Relaxed structures from a DFT study of P substituting for Al at the Σ11 (113)[1-10] symmetric tilt grain boundary in L12 Al3Sc

They can include metastable forms and reference structures, such as a clean host or a free molecule. Learned potentials proposed many of the starting structures, and made any amorphous part.

A bicrystal and its third vector (Al131PSc44), relaxed in r2SCAN:
176
Lattice="11.5587 0 0 -2.8897 9.5839 -0.0123 -0.0001 -0.0355 27.6848" pbc="T T T"
Al 4.334 4.712 0
Al 10.113 4.71 0
Sc 1.444 4.838 -0.001
Sc 7.224 4.838 -0.001
Al 0.031 9.57 -0.002
Al 2.858 9.57 0
Al 5.812 9.57 0
Al 8.637 9.569 -0.002
Al -0.011 2.577 1.353
Al 2.899 2.577 1.352
Al 5.769 2.577 1.353
Al 8.678 2.577 1.353
Al 1.443 7.407 1.384
Al 7.223 7.408 1.383
Sc -1.446 7.399 1.471
Sc 4.333 7.4 1.471
Sc 4.334 0.416 2.614
Sc 10.112 0.417 2.614
Al 1.444 0.467 2.556
Al 7.223 0.469 2.558
Al 0.01 5.194 2.553
Al 2.879 5.194 2.552
Al 5.787 5.194 2.552
Al 8.658 5.195 2.553
Sc 1.444 3.05 3.832
Al 4.335 3.054 3.808
Sc 7.223 3.053 3.837
Al 10.112 3.053 3.81
Al 0.001 7.847 3.851
Al 2.889 7.847 3.852
Al 5.778 7.847 3.851
Al 8.667 7.848 3.85
Sc -1.448 5.664 5.043
Al 1.443 5.667 5.048
Sc 4.336 5.664 5.041
Al -0.001 0.876 5.063
Al 2.888 0.875 5.062
Al 5.785 0.875 5.069
Al 8.663 0.876 5.069
Al 7.224 5.668 5.052
Al -0.003 3.496 6.297
Al 2.889 3.498 6.298
Al 5.781 3.494 6.308
Al 8.667 3.493 6.308
Al -1.447 8.272 6.313
Sc 1.443 8.282 6.308
Al 4.335 8.275 6.316
Sc 7.224 8.28 6.307
Sc 1.442 1.308 7.521
Al 4.339 1.316 7.521
Al 10.108 1.315 7.519
Al -0.004 6.099 7.533
Al 2.891 6.097 7.53
Al 5.784 6.093 7.538
Al 8.665 6.096 7.541
Sc 7.224 1.309 7.553
Al 1.441 3.93 8.765
Sc 4.339 3.926 8.798
Al 7.225 3.914 8.811
Sc 10.106 3.928 8.798
Al -0.01 8.718 8.782
Al 2.882 8.721 8.778
Al 5.791 8.714 8.781
Al 8.671 8.712 8.785
Al -0.006 1.751 9.911
Al 2.892 1.753 9.913
Al 5.772 1.74 10.028
Al 8.677 1.739 10.026
Sc 1.443 6.544 9.999
Al 4.342 6.543 10.026
Sc 7.224 6.52 10.015
Al -1.453 6.567 10.036
Al 0.001 4.435 11.221
Al 2.88 4.43 11.221
Sc 4.336 9.158 11.231
Al 5.778 4.355 11.312
Al 8.673 4.358 11.312
Al 1.439 9.122 11.288
Al 7.23 9.112 11.29
Sc -1.447 9.276 11.289
P 1.443 2.279 12.263
Sc 4.134 2.171 12.388
Sc 10.311 2.166 12.383
Al 7.225 2.144 12.509
Al -0.009 6.997 12.484
Al 2.88 7.001 12.493
Al 5.777 6.99 12.499
Al 8.686 6.986 12.489
Al 8.632 -0.014 13.841
Sc 1.447 4.623 13.765
Al -1.439 4.827 13.834
Al 4.328 4.822 13.841
Al 2.922 9.565 13.829
Sc 7.221 4.712 13.856
Al 0.017 9.482 13.889
Al 8.654 9.491 13.888
Al 1.446 2.073 15.095
Al 0 6.927 15.192
Al 2.901 6.935 15.195
Al 8.678 6.949 15.201
Al 5.76 6.956 15.202
Sc 4.36 2.115 15.33
Al 7.223 2.135 15.262
Sc 10.086 2.125 15.327
Al 0.025 4.312 16.374
Al 2.869 4.313 16.373
Al 5.783 4.335 16.4
Al 8.66 4.335 16.399
Al 1.449 9.045 16.406
Al 7.221 9.056 16.413
Sc -1.442 9.106 16.454
Sc 4.333 9.112 16.463
Al -1.441 6.465 17.646
Al 0.011 1.676 17.682
Al 2.88 1.676 17.683
Al 5.778 1.673 17.705
Al 8.668 1.675 17.704
Sc 1.447 6.461 17.674
Al 4.33 6.464 17.654
Sc 7.222 6.47 17.675
Al 1.445 3.849 18.889
Sc 4.331 3.854 18.881
Al 7.223 3.853 18.894
Sc 10.118 3.857 18.877
Al 0.004 8.641 18.907
Al 2.887 8.639 18.914
Al 5.781 8.644 18.915
Al 8.666 8.646 18.908
Sc 1.446 1.236 20.144
Sc 7.223 1.236 20.149
Al 0.002 6.021 20.145
Al 2.89 6.022 20.146
Al 5.778 6.023 20.148
Al 8.668 6.022 20.147
Al 4.333 1.244 20.153
Al 10.116 1.246 20.154
Al 0 3.424 21.376
Al 2.89 3.425 21.377
Al 5.78 3.426 21.379
Al 8.668 3.426 21.378
Al -1.445 8.203 21.369
Sc 1.444 8.209 21.378
Al 4.335 8.201 21.373
Sc 7.225 8.21 21.378
Al 0.002 0.806 22.614
Al 2.888 0.805 22.614
Al 5.781 0.804 22.616
Al 8.667 0.805 22.616
Sc -1.444 5.593 22.64
Al 1.445 5.595 22.633
Sc 4.334 5.593 22.641
Al 7.224 5.597 22.635
Sc 1.445 2.981 23.846
Sc 7.224 2.982 23.847
Al 0 7.776 23.831
Al 2.89 7.776 23.832
Al 5.782 7.775 23.833
Al 8.668 7.777 23.832
Al 4.334 2.983 23.872
Al 10.114 2.983 23.873
Sc 4.334 0.346 25.068
Sc 10.114 0.346 25.07
Al 1.445 0.398 25.125
Al 7.223 0.398 25.125
Al 0.009 5.123 25.129
Al 2.881 5.123 25.13
Al 5.79 5.124 25.13
Al 8.658 5.124 25.128
Sc -1.444 7.328 26.212
Sc 4.336 7.329 26.214
Al -0.011 2.506 26.329
Al 2.899 2.506 26.329
Al 5.769 2.507 26.328
Al 8.679 2.508 26.329
Al 1.444 7.337 26.299
Al 7.225 7.336 26.297
